Relaxed structures from a DFT study of Ni substituting for Si at the coincidence interface of Pnma NiSi(010) with Ta-terminated WC-type TaN(0001)

They can include metastable forms and reference structures, such as a clean host or a free molecule. Learned potentials proposed many of the starting structures, and made any amorphous part.

A periodic cell (N57Ni73Si71Ta76), relaxed in r2SCAN with the first 58 atoms held:
277
Lattice="5.1101 5.5699 0 -15.3303 11.1397 0 -0.7997 1.3897 23.2833" pbc="T T T"
Ni -5.706 10.782 0.133
Si 3.203 4.311 0.188
Ni 1.537 6.147 0.25
Si -11.714 9.911 0.244
Ni -13.407 11.469 0.21
Si -9.02 13.521 0.212
Ni -1.057 0.913 0.331
Si 0.641 2.353 0.281
Si -1.726 4.547 0.31
Si -9.802 7.371 0.289
Si -7.123 8.72 0.261
Ni -8.191 11.133 0.304
Ni -10.764 12.067 0.304
Ni -5.947 6.6 0.428
Ni -0.877 6.773 0.406
Si -4.217 8.342 0.368
Si -1.801 9.191 0.352
Ni -3.2 11.145 0.428
Ni -3.438 6.082 0.469
Si 0.846 8.458 0.471
N -1.903 2.437 19.924
N 2.139 5.364 19.903
N 0.242 7.666 19.917
N -12.416 11.509 19.925
N -9.488 11.824 19.906
N -6.497 12.125 19.926
N -14.309 13.854 19.919
N -11.359 14.149 19.904
N -8.415 14.457 19.9
N -10.294 16.795 19.917
N -3.801 4.75 19.964
N -0.84 5.051 19.951
N -5.695 7.109 19.98
N -2.747 7.384 19.996
N -10.554 9.184 19.959
N -7.588 9.476 19.951
N -4.634 9.766 19.971
N -1.7 10.045 20.001
N -3.565 12.411 19.983
Ta 1.862 7.042 21.324
Ta -7.904 11.197 21.326
Ta -9.766 13.466 21.331
Ta -0.34 1.745 21.382
Ta 0.819 4.392 21.363
Ta -4.139 6.348 21.449
Ta -1.116 6.737 21.421
Ta -5.986 8.781 21.414
Ta -0.087 9.301 21.376
Ta -4.951 11.445 21.409
Ta -12.706 13.131 21.354
Ta -6.839 13.784 21.362
Ta -11.604 15.769 21.408
Ta -8.736 16.132 21.385
Ta -2.147 4.115 21.474
Ta -7.13 6.185 21.466
Ta -8.928 8.512 21.467
Ta -3.072 9.076 21.471
Ta -10.824 10.837 21.452
Ni -10.804 14.22 1.748
Si -7.163 12.47 1.833
Si -12.506 12.711 1.828
Si -9.959 16.37 1.75
Ni 1.777 3.713 1.897
Si 0.141 5.34 1.93
Si -9.846 10.753 1.926
Ni -8.22 14.821 1.865
Ni -0.779 3.147 1.952
Si 2.617 7.216 1.952
Ni -10.77 8.618 1.976
Ni -3.258 3.901 2.143
Si -4.984 5.388 2.107
Si -7.458 6.96 2.129
Ni -5.756 8.612 2.13
Si -2.368 7.163 2.155
Ni -0.662 8.707 2.225
Ni -8.226 9.205 2.204
Si -4.851 10.799 2.192
Ni -3.195 9.31 2.262
Ni -0.764 0.937 3.454
Si 3.479 4.313 3.456
Ni -13.496 11.395 3.501
Ni -10.911 12.095 3.498
Si -9.22 13.598 3.51
Si 0.929 2.435 3.55
Ni 1.788 5.865 3.614
Si -11.789 9.898 3.58
Si -1.61 4.417 3.698
Ni -0.747 6.575 3.741
Si -9.296 7.989 3.743
Ni -8.357 11.411 3.653
Ni -3.327 5.89 3.809
Si 0.943 8.084 3.779
Si -6.696 9.853 3.818
Ni -5.854 12.065 3.776
Ni -5.876 6.544 3.886
Si -4.218 8.066 3.868
Si -1.604 9.942 3.873
Ni -3.315 11.395 3.874
Ni -10.869 14.201 5.147
Si -10.001 16.391 5.139
Ni -0.624 3.077 5.231
Ni 1.921 3.723 5.222
Si 2.808 7.142 5.227
Si -12.538 12.669 5.171
Ni -8.321 14.88 5.227
Si 0.252 5.261 5.317
Ni -10.907 8.638 5.345
Si -10.035 10.837 5.253
Si -7.484 12.702 5.331
Ni -3.185 3.771 5.415
Ni -8.36 9.295 5.39
Si -4.894 5.27 5.517
Si -7.474 7.118 5.532
Si -2.332 7.149 5.455
Ni -0.642 8.655 5.488
Ni -3.225 9.306 5.536
Si -4.94 10.801 5.498
Ni -5.789 8.628 5.579
Ni -0.716 0.96 6.807
Si 0.934 2.489 6.922
Ni 1.897 5.858 6.894
Ni -13.518 11.437 6.864
Ni -11.01 12.113 6.924
Si -9.343 13.657 6.901
Si -11.78 15.439 6.857
Si -1.511 4.367 6.977
Ni -0.655 6.534 7.034
Si -11.843 9.907 6.984
Ni -8.501 11.433 6.957
Ni -3.242 5.842 7.111
Si -9.39 8.009 7.057
Si 1.018 8.043 7.083
Ni -5.96 12.098 7.106
Ni -5.852 6.511 7.222
Si -4.151 8.032 7.245
Si -6.854 9.897 7.174
Si -1.607 9.879 7.227
Ni -3.33 11.372 7.159
Si -10.044 16.438 8.449
Ni 1.996 3.761 8.461
Ni -0.549 3.196 8.582
Si 2.943 7.065 8.571
Si -10.061 10.907 8.629
Si -12.622 12.707 8.602
Si -7.674 12.743 8.633
Ni -10.869 14.215 8.608
Ni -8.363 14.944 8.559
Ni -3.068 3.729 8.65
Si 0.462 5.352 8.697
Si -2.176 7.003 8.747
Ni -8.485 9.207 8.695
Si -7.545 7.11 8.835
Ni -11.049 8.644 8.8
Ni -5.847 8.632 8.806
Ni -0.518 8.6 8.812
Si -4.962 10.88 8.758
Si -4.788 5.245 8.854
Ni -3.211 9.289 8.904
Ni -13.646 11.424 10.171
Ni -3.061 5.582 10.42
Ni 2.286 5.617 10.399
Ni -5.89 6.563 10.432
Ni -11.137 12.169 10.364
Si -9.779 7.669 10.507
Si -12.069 9.919 10.536
Ni -6.51 11.979 10.515
Si -12.337 14.536 10.489
Si -9.642 14.755 10.508
Ni -1.866 2.45 10.621
Ni 0.785 2.632 10.596
Si -0.916 4.508 10.556
Si 4.527 6.131 10.553
Ni 0.089 6.656 10.552
Si -4.238 7.956 10.589
Si -7.327 9.704 10.612
Si -1.456 10.005 10.629
Ni -3.224 11.506 10.577
Si -8.844 12.19 10.644
Si 1.105 8.802 10.661
Ni -9.732 9.947 10.707
Ni -2.043 7.855 10.784
Ni -5.068 9.979 10.76
Ta 0.769 4.398 12.668
Ta 1.798 6.999 12.699
Ta -13.79 10.516 12.682
Ta -12.728 13.168 12.665
Ta -9.736 13.471 12.74
Ta -6.701 13.798 12.671
Ta -11.624 15.836 12.69
Ta -0.341 1.789 12.767
Ta -2.29 4.079 12.759
Ta -7.021 6.114 12.787
Ta -4.08 6.42 12.758
Ta -1.168 6.627 12.768
Ta -8.816 8.505 12.774
Ta -5.96 8.746 12.77
Ta -3.065 9.154 12.754
Ta -0.125 9.328 12.791
Ta -10.799 10.908 12.771
Ta -7.828 11.16 12.777
Ta -4.898 11.478 12.772
N -11.355 14.156 14.146
N -1.951 2.42 14.193
N 1.037 2.731 14.168
N -3.845 4.759 14.23
N -0.866 5.03 14.206
N 2.11 5.359 14.159
N -8.632 6.83 14.238
N -5.681 7.104 14.24
N -2.76 7.411 14.208
N 0.195 7.666 14.2
N -10.501 9.184 14.185
N -7.533 9.472 14.236
N -4.638 9.773 14.221
N -1.691 10.049 14.247
N -12.42 11.503 14.169
N -9.434 11.815 14.216
N -6.473 12.125 14.205
N -8.35 14.456 14.167
N -10.265 16.8 14.168
Ta -0.323 1.742 15.61
Ta -2.217 4.075 15.634
Ta 0.752 4.377 15.595
Ta -1.143 6.711 15.638
Ta 1.822 7.01 15.606
Ta -8.917 8.494 15.645
Ta -10.806 10.837 15.622
Ta -7.839 11.137 15.636
Ta -4.887 11.426 15.65
Ta -12.693 13.177 15.585
Ta -9.728 13.478 15.606
Ta -6.763 13.777 15.605
Ta -11.617 15.814 15.589
Ta -8.656 16.112 15.595
Ta -7.048 6.14 15.67
Ta -4.095 6.424 15.653
Ta -5.966 8.781 15.657
Ta -3.022 9.066 15.656
Ta -0.067 9.35 15.651
N 2.103 5.351 17.04
N -12.422 11.517 17.046
N -14.302 13.862 17.042
N -11.348 14.156 17.034
N -8.383 14.456 17.043
N -10.27 16.79 17.043
N -1.933 2.424 17.059
N -3.822 4.762 17.093
N -0.861 5.056 17.073
N -5.699 7.112 17.108
N -2.749 7.403 17.1
N 0.211 7.694 17.075
N -10.537 9.179 17.068
N -7.576 9.469 17.087
N -4.62 9.757 17.1
N -1.672 10.042 17.11
N -9.462 11.814 17.058
N -6.498 12.116 17.07
N -3.543 12.402 17.102
Ta -0.323 1.745 18.493
Ta -2.204 4.083 18.531
Ta 0.757 4.378 18.495
Ta -1.134 6.715 18.529
Ta 1.834 7.015 18.488
Ta -8.932 8.496 18.541
Ta -5.974 8.778 18.543
Ta -0.058 9.353 18.531
Ta -10.819 10.834 18.515
Ta -7.857 11.132 18.502
Ta -4.898 11.424 18.535
Ta -12.7 13.177 18.482
Ta -9.745 13.477 18.478
Ta -6.781 13.776 18.503
Ta -11.622 15.816 18.487
Ta -8.665 16.112 18.492
Ta -7.052 6.138 18.561
Ta -4.092 6.423 18.553
Ta -3.017 9.064 18.56

A periodic cell (N57Ni73Si71Ta76), relaxed in r2SCAN with the first 58 atoms held:
277
Lattice="5.1101 5.5699 0 -15.3303 11.1397 0 -0.7997 1.3897 23.2833" pbc="T T T"
Ni -5.706 10.782 0.133
Si 3.203 4.311 0.188
Ni 1.537 6.147 0.25
Si -11.714 9.911 0.244
Ni -13.407 11.469 0.21
Si -9.02 13.521 0.212
Ni -1.057 0.913 0.331
Si 0.641 2.353 0.281
Si -1.726 4.547 0.31
Si -9.802 7.371 0.289
Si -7.123 8.72 0.261
Ni -8.191 11.133 0.304
Ni -10.764 12.067 0.304
Ni -5.947 6.6 0.428
Ni -0.877 6.773 0.406
Si -4.217 8.342 0.368
Si -1.801 9.191 0.352
Ni -3.2 11.145 0.428
Ni -3.438 6.082 0.469
Si 0.846 8.458 0.471
N -1.903 2.437 19.924
N 2.139 5.364 19.903
N 0.242 7.666 19.917
N -12.416 11.509 19.925
N -9.488 11.824 19.906
N -6.497 12.125 19.926
N -14.309 13.854 19.919
N -11.359 14.149 19.904
N -8.415 14.457 19.9
N -10.294 16.795 19.917
N -3.801 4.75 19.964
N -0.84 5.051 19.951
N -5.695 7.109 19.98
N -2.747 7.384 19.996
N -10.554 9.184 19.959
N -7.588 9.476 19.951
N -4.634 9.766 19.971
N -1.7 10.045 20.001
N -3.565 12.411 19.983
Ta 1.862 7.042 21.324
Ta -7.904 11.197 21.326
Ta -9.766 13.466 21.331
Ta -0.34 1.745 21.382
Ta 0.819 4.392 21.363
Ta -4.139 6.348 21.449
Ta -1.116 6.737 21.421
Ta -5.986 8.781 21.414
Ta -0.087 9.301 21.376
Ta -4.951 11.445 21.409
Ta -12.706 13.131 21.354
Ta -6.839 13.784 21.362
Ta -11.604 15.769 21.408
Ta -8.736 16.132 21.385
Ta -2.147 4.115 21.474
Ta -7.13 6.185 21.466
Ta -8.928 8.512 21.467
Ta -3.072 9.076 21.471
Ta -10.824 10.837 21.452
Ni -10.798 14.225 1.748
Si -7.139 12.466 1.824
Si -12.498 12.71 1.832
Si -9.949 16.377 1.759
Ni -0.773 3.15 1.949
Ni 1.784 3.717 1.897
Si 0.145 5.345 1.935
Si -9.838 10.759 1.929
Ni -8.212 14.825 1.867
Si 2.623 7.218 1.953
Ni -10.759 8.624 1.976
Ni -3.25 3.901 2.143
Si -4.978 5.39 2.11
Si -7.451 6.959 2.132
Ni -5.748 8.611 2.133
Si -2.356 7.158 2.159
Ni -0.655 8.707 2.226
Ni -8.216 9.208 2.204
Si -4.841 10.797 2.191
Ni -3.188 9.307 2.262
Ni -0.751 0.945 3.46
Si 3.495 4.318 3.458
Ni -13.48 11.407 3.519
Ni -10.893 12.103 3.506
Si -9.208 13.607 3.512
Si 0.939 2.446 3.553
Ni 1.803 5.871 3.619
Si -11.772 9.909 3.578
Ni -8.339 11.419 3.65
Si -1.593 4.417 3.702
Si -9.28 7.992 3.744
Ni -3.313 5.889 3.814
Ni -0.732 6.576 3.755
Si 0.958 8.087 3.782
Si -6.684 9.857 3.819
Ni -5.838 12.067 3.774
Ni -5.866 6.544 3.893
Si -4.207 8.066 3.871
Si -1.595 9.938 3.877
Ni -3.306 11.395 3.877
Si -9.986 16.401 5.149
Ni -0.605 3.085 5.244
Ni 1.942 3.739 5.219
Si 2.831 7.144 5.239
Si -12.509 12.693 5.175
Ni -10.847 14.217 5.162
Ni -8.294 14.892 5.217
Si 0.278 5.273 5.336
Ni -10.883 8.644 5.34
Si -10.001 10.84 5.253
Si -7.455 12.706 5.33
Ni -3.163 3.773 5.416
Ni -8.341 9.295 5.396
Si -4.878 5.263 5.514
Si -7.467 7.119 5.534
Si -2.314 7.153 5.459
Ni -0.62 8.657 5.494
Ni -3.217 9.304 5.538
Si -4.932 10.812 5.514
Ni -5.782 8.636 5.581
Ni -0.683 0.976 6.828
Ni -13.479 11.442 6.834
Si 0.962 2.516 6.93
Ni 1.922 5.873 6.929
Ni -10.95 12.111 6.927
Si -9.286 13.661 6.875
Si -11.778 15.454 6.876
Si -1.478 4.377 6.981
Ni -0.624 6.552 7.043
Si -11.774 9.923 6.993
Ni -8.472 11.453 6.972
Ni -3.223 5.834 7.105
Si -9.385 8.013 7.064
Si 1.064 8.06 7.107
Ni -5.958 12.105 7.128
Ni -5.846 6.511 7.207
Si -4.151 8.033 7.242
Si -6.845 9.9 7.187
Si -1.596 9.872 7.225
Ni -3.314 11.372 7.163
Si -12.546 12.671 8.539
Ni -8.321 14.974 8.521
Si -9.999 16.459 8.466
Ni 2.006 3.728 8.562
Si 3.008 7.067 8.605
Ni -10.83 14.223 8.571
Ni -0.494 3.255 8.655
Ni -3.003 3.751 8.701
Si 0.5 5.406 8.736
Si -2.199 7.033 8.726
Ni -8.482 9.199 8.707
Si -4.801 5.22 8.811
Si -7.519 7.107 8.843
Ni -11.036 8.643 8.796
Ni -5.838 8.636 8.813
Ni -0.489 8.584 8.806
Si -4.945 10.884 8.767
Si -9.915 11.07 8.762
Si -7.683 12.738 8.751
Ni -3.201 9.286 8.899
Ni -13.657 11.577 10.189
Ni 2.304 5.591 10.421
Ni -3.209 5.651 10.425
Ni -5.855 6.531 10.434
Ni -11.184 12.25 10.38
Si -9.328 14.33 10.413
Si 0.852 2.65 10.477
Si -1.128 4.712 10.517
Si -9.694 7.641 10.463
Si -12.078 10.033 10.481
Ni -6.403 11.972 10.49
Si -12.036 14.559 10.508
Ni -1.736 2.449 10.646
Si 4.524 5.97 10.61
Ni 0.137 6.672 10.592
Si -4.225 7.948 10.591
Si -7.343 9.805 10.6
Si -1.432 9.982 10.619
Ni -3.181 11.461 10.56
Si 1.158 8.766 10.666
Ni -9.809 9.843 10.705
Ni -8.807 12.112 10.656
Ni -2.019 7.844 10.778
Ni -5.04 9.96 10.765
Ta -13.824 10.492 12.642
Ta -12.756 13.177 12.643
Ta -6.712 13.795 12.622
Ta 0.711 4.401 12.656
Ta 1.792 6.99 12.704
Ta -9.782 13.483 12.74
Ta -0.352 1.757 12.787
Ta -2.308 4.077 12.764
Ta -7.027 6.117 12.782
Ta -4.102 6.424 12.777
Ta -1.194 6.63 12.781
Ta -8.831 8.519 12.779
Ta -5.965 8.753 12.765
Ta -3.066 9.155 12.751
Ta -0.121 9.325 12.783
Ta -10.798 10.906 12.754
Ta -7.821 11.162 12.776
Ta -4.891 11.476 12.765
Ta -11.674 15.835 12.753
N -12.44 11.504 14.142
N -8.367 14.446 14.141
N -1.951 2.408 14.195
N 1.01 2.725 14.175
N -3.857 4.76 14.238
N -0.886 5.031 14.209
N 2.076 5.355 14.169
N -8.636 6.833 14.237
N -5.689 7.108 14.243
N -2.768 7.414 14.215
N 0.184 7.664 14.201
N -10.507 9.185 14.173
N -7.538 9.475 14.237
N -4.642 9.77 14.217
N -1.694 10.05 14.244
N -9.445 11.809 14.204
N -6.476 12.13 14.19
N -11.382 14.147 14.162
N -10.283 16.785 14.185
Ta -0.335 1.735 15.619
Ta -2.227 4.072 15.638
Ta 0.737 4.371 15.597
Ta -1.153 6.712 15.643
Ta 1.809 7.008 15.611
Ta -8.924 8.495 15.643
Ta -10.816 10.836 15.612
Ta -7.847 11.138 15.628
Ta -4.894 11.429 15.646
Ta -12.708 13.17 15.585
Ta -9.739 13.473 15.598
Ta -6.77 13.777 15.588
Ta -11.633 15.806 15.607
Ta -8.665 16.106 15.582
Ta -7.054 6.143 15.668
Ta -4.103 6.426 15.66
Ta -5.973 8.783 15.656
Ta -3.028 9.069 15.656
Ta -0.075 9.35 15.652
N 2.091 5.349 17.044
N -12.431 11.513 17.039
N -14.31 13.858 17.044
N -11.356 14.149 17.037
N -8.389 14.454 17.033
N -10.275 16.785 17.046
N -1.941 2.422 17.062
N -3.828 4.761 17.095
N -0.868 5.053 17.075
N -5.704 7.114 17.109
N -2.755 7.405 17.103
N 0.204 7.694 17.077
N -10.544 9.178 17.061
N -7.581 9.47 17.085
N -4.625 9.759 17.099
N -1.677 10.043 17.109
N -9.469 11.812 17.053
N -6.503 12.119 17.063
N -3.548 12.404 17.1
Ta -0.327 1.742 18.495
Ta -2.208 4.082 18.533
Ta 0.752 4.376 18.497
Ta -1.138 6.715 18.531
Ta 1.829 7.014 18.49
Ta -8.935 8.497 18.539
Ta -5.978 8.78 18.542
Ta -0.062 9.353 18.532
Ta -10.823 10.833 18.511
Ta -7.86 11.133 18.499
Ta -4.9 11.425 18.533
Ta -12.704 13.174 18.482
Ta -9.747 13.475 18.476
Ta -6.784 13.776 18.498
Ta -11.626 15.812 18.491
Ta -8.668 16.109 18.488
Ta -7.056 6.139 18.561
Ta -4.096 6.423 18.555
Ta -3.02 9.065 18.56

A periodic cell (N57Ni73Si71Ta76), relaxed in r2SCAN with the first 58 atoms held:
277
Lattice="5.1101 5.5699 0 -15.3303 11.1397 0 -0.7997 1.3897 23.2833" pbc="T T T"
Ni -5.706 10.782 0.133
Si 3.203 4.311 0.188
Ni 1.537 6.147 0.25
Si -11.714 9.911 0.244
Ni -13.407 11.469 0.21
Si -9.02 13.521 0.212
Ni -1.057 0.913 0.331
Si 0.641 2.353 0.281
Si -1.726 4.547 0.31
Si -9.802 7.371 0.289
Si -7.123 8.72 0.261
Ni -8.191 11.133 0.304
Ni -10.764 12.067 0.304
Ni -5.947 6.6 0.428
Ni -0.877 6.773 0.406
Si -4.217 8.342 0.368
Si -1.801 9.191 0.352
Ni -3.2 11.145 0.428
Ni -3.438 6.082 0.469
Si 0.846 8.458 0.471
N -1.903 2.437 19.924
N 2.139 5.364 19.903
N 0.242 7.666 19.917
N -12.416 11.509 19.925
N -9.488 11.824 19.906
N -6.497 12.125 19.926
N -14.309 13.854 19.919
N -11.359 14.149 19.904
N -8.415 14.457 19.9
N -10.294 16.795 19.917
N -3.801 4.75 19.964
N -0.84 5.051 19.951
N -5.695 7.109 19.98
N -2.747 7.384 19.996
N -10.554 9.184 19.959
N -7.588 9.476 19.951
N -4.634 9.766 19.971
N -1.7 10.045 20.001
N -3.565 12.411 19.983
Ta 1.862 7.042 21.324
Ta -7.904 11.197 21.326
Ta -9.766 13.466 21.331
Ta -0.34 1.745 21.382
Ta 0.819 4.392 21.363
Ta -4.139 6.348 21.449
Ta -1.116 6.737 21.421
Ta -5.986 8.781 21.414
Ta -0.087 9.301 21.376
Ta -4.951 11.445 21.409
Ta -12.706 13.131 21.354
Ta -6.839 13.784 21.362
Ta -11.604 15.769 21.408
Ta -8.736 16.132 21.385
Ta -2.147 4.115 21.474
Ta -7.13 6.185 21.466
Ta -8.928 8.512 21.467
Ta -3.072 9.076 21.471
Ta -10.824 10.837 21.452
Ni -10.799 14.227 1.75
Si -7.14 12.467 1.819
Si -12.499 12.716 1.827
Si -9.954 16.378 1.756
Ni -0.774 3.151 1.949
Ni 1.784 3.72 1.899
Si 0.144 5.346 1.934
Si -9.845 10.76 1.929
Ni -8.216 14.826 1.863
Si 2.622 7.222 1.951
Ni -10.763 8.624 1.974
Ni -3.251 3.902 2.143
Si -4.98 5.389 2.107
Si -7.453 6.961 2.129
Ni -5.75 8.61 2.13
Si -2.356 7.16 2.158
Ni -0.655 8.706 2.226
Ni -8.22 9.209 2.201
Si -4.842 10.795 2.189
Ni -3.187 9.307 2.26
Ni -0.752 0.95 3.461
Si 3.497 4.324 3.461
Ni -13.485 11.412 3.503
Ni -10.903 12.107 3.509
Si -9.217 13.609 3.509
Si 0.936 2.449 3.553
Ni 1.8 5.877 3.615
Si -11.78 9.911 3.574
Ni -8.345 11.419 3.64
Si -1.595 4.419 3.702
Si -9.285 7.99 3.738
Ni -3.316 5.891 3.809
Ni -0.735 6.579 3.755
Si 0.955 8.09 3.783
Si -6.689 9.856 3.812
Ni -5.842 12.066 3.771
Ni -5.867 6.544 3.888
Si -4.208 8.066 3.866
Si -1.595 9.938 3.875
Ni -3.306 11.393 3.87
Ni -0.607 3.092 5.249
Ni 1.938 3.746 5.213
Si 2.828 7.151 5.237
Si -10.013 10.837 5.244
Si -12.529 12.688 5.184
Ni -10.854 14.222 5.165
Ni -8.302 14.898 5.213
Si -9.976 16.421 5.157
Si 0.274 5.277 5.333
Ni -10.893 8.645 5.336
Si -7.465 12.706 5.316
Ni -3.166 3.778 5.417
Ni -8.347 9.295 5.383
Si -4.88 5.269 5.515
Si -7.47 7.118 5.528
Si -2.322 7.151 5.457
Ni -0.628 8.66 5.495
Ni -3.217 9.304 5.537
Si -4.929 10.799 5.492
Ni -5.782 8.629 5.571
Ni -0.688 0.993 6.829
Si 0.961 2.531 6.935
Ni 1.917 5.887 6.924
Ni -13.488 11.485 6.905
Ni -10.976 12.113 6.902
Si -9.284 13.655 6.873
Si -11.775 15.48 6.858
Si -1.476 4.372 6.994
Ni -0.638 6.558 7.034
Si -11.833 9.925 6.973
Ni -8.478 11.439 6.953
Ni -3.225 5.836 7.114
Si -9.38 8.016 7.052
Si 1.05 8.068 7.105
Ni -5.946 12.1 7.094
Ni -5.849 6.515 7.208
Si -4.151 8.033 7.242
Si -6.842 9.896 7.169
Si -1.606 9.879 7.226
Ni -3.326 11.375 7.158
Ni 2.009 3.763 8.504
Ni -10.784 14.232 8.46
Si -10.015 16.461 8.463
Si 2.984 7.061 8.611
Si -10.047 10.898 8.611
Si -12.522 12.759 8.642
Si -7.649 12.758 8.627
Ni -8.329 14.972 8.574
Ni -0.493 3.252 8.683
Ni -3.013 3.75 8.698
Si 0.479 5.407 8.709
Si -2.189 7.027 8.739
Ni -8.474 9.208 8.695
Si -4.807 5.231 8.822
Si -7.534 7.108 8.835
Ni -5.845 8.633 8.808
Ni -0.504 8.601 8.807
Ni -11.033 8.659 8.79
Si -4.963 10.884 8.756
Ni -3.217 9.293 8.903
Ni -13.69 11.577 10.247
Ni -11.073 12.126 10.343
Ni 2.186 5.524 10.447
Ni -3.196 5.649 10.428
Ni -5.875 6.546 10.432
Si 1.057 2.777 10.463
Si -1.113 4.684 10.506
Si -9.771 7.68 10.5
Si -12.101 9.972 10.519
Ni -6.49 11.976 10.511
Si -9.611 14.727 10.484
Ni -1.779 2.45 10.638
Si 4.391 5.927 10.552
Ni 0.091 6.687 10.562
Si -4.241 7.961 10.592
Si -7.328 9.709 10.617
Si -1.466 10.003 10.621
Ni -3.218 11.513 10.578
Si -8.796 12.204 10.647
Ni -11.921 14.492 10.64
Si 1.14 8.779 10.665
Ni -9.733 9.954 10.706
Ni -2.04 7.86 10.784
Ni -5.063 9.981 10.76
Ta -0.324 1.742 12.723
Ta 0.724 4.399 12.654
Ta 1.793 6.999 12.7
Ta -13.779 10.504 12.698
Ta -12.752 13.147 12.674
Ta -9.795 13.475 12.708
Ta -6.715 13.791 12.659
Ta -11.66 15.827 12.744
Ta -2.291 4.074 12.757
Ta -7.027 6.114 12.788
Ta -4.098 6.426 12.772
Ta -1.183 6.636 12.779
Ta -8.823 8.506 12.774
Ta -5.965 8.748 12.77
Ta -3.071 9.158 12.755
Ta -0.123 9.329 12.78
Ta -10.813 10.884 12.773
Ta -7.839 11.16 12.785
Ta -4.905 11.479 12.77
N -1.943 2.405 14.181
N 1.025 2.719 14.162
N -3.852 4.759 14.231
N -0.882 5.031 14.207
N 2.088 5.354 14.16
N -8.639 6.83 14.237
N -5.688 7.106 14.245
N -2.767 7.414 14.214
N 0.189 7.665 14.199
N -10.511 9.179 14.184
N -7.54 9.472 14.236
N -4.643 9.773 14.221
N -1.694 10.049 14.246
N -12.429 11.501 14.18
N -9.45 11.814 14.207
N -6.481 12.124 14.205
N -11.374 14.148 14.16
N -8.37 14.442 14.156
N -10.277 16.785 14.173
Ta -0.331 1.735 15.601
Ta -2.222 4.071 15.632
Ta 0.742 4.37 15.591
Ta -1.15 6.711 15.64
Ta 1.815 7.007 15.604
Ta -8.924 8.492 15.645
Ta -0.071 9.35 15.649
Ta -10.814 10.833 15.623
Ta -7.847 11.136 15.635
Ta -4.893 11.426 15.65
Ta -12.704 13.171 15.591
Ta -9.739 13.472 15.6
Ta -6.773 13.773 15.602
Ta -11.629 15.808 15.6
Ta -8.665 16.105 15.598
Ta -7.053 6.14 15.67
Ta -4.1 6.424 15.658
Ta -5.972 8.781 15.658
Ta -3.026 9.067 15.657
N 2.093 5.349 17.04
N -12.427 11.513 17.048
N -14.311 13.859 17.041
N -11.354 14.151 17.038
N -8.39 14.451 17.041
N -10.275 16.788 17.044
N -1.936 2.421 17.056
N -3.825 4.76 17.093
N -0.865 5.053 17.072
N -5.702 7.113 17.109
N -2.753 7.403 17.102
N 0.207 7.693 17.074
N -10.543 9.176 17.067
N -7.581 9.468 17.087
N -4.624 9.757 17.1
N -1.675 10.042 17.109
N -9.468 11.812 17.057
N -6.503 12.115 17.069
N -3.547 12.402 17.102
Ta -0.327 1.743 18.491
Ta -2.206 4.081 18.53
Ta 0.753 4.377 18.494
Ta -1.136 6.714 18.529
Ta 1.831 7.014 18.487
Ta -8.934 8.495 18.541
Ta -5.977 8.778 18.543
Ta -0.06 9.352 18.531
Ta -10.822 10.833 18.516
Ta -7.86 11.131 18.502
Ta -4.9 11.424 18.535
Ta -12.704 13.175 18.484
Ta -9.748 13.475 18.478
Ta -6.784 13.775 18.503
Ta -11.625 15.814 18.489
Ta -8.668 16.11 18.493
Ta -7.054 6.138 18.561
Ta -4.094 6.422 18.554
Ta -3.019 9.064 18.561
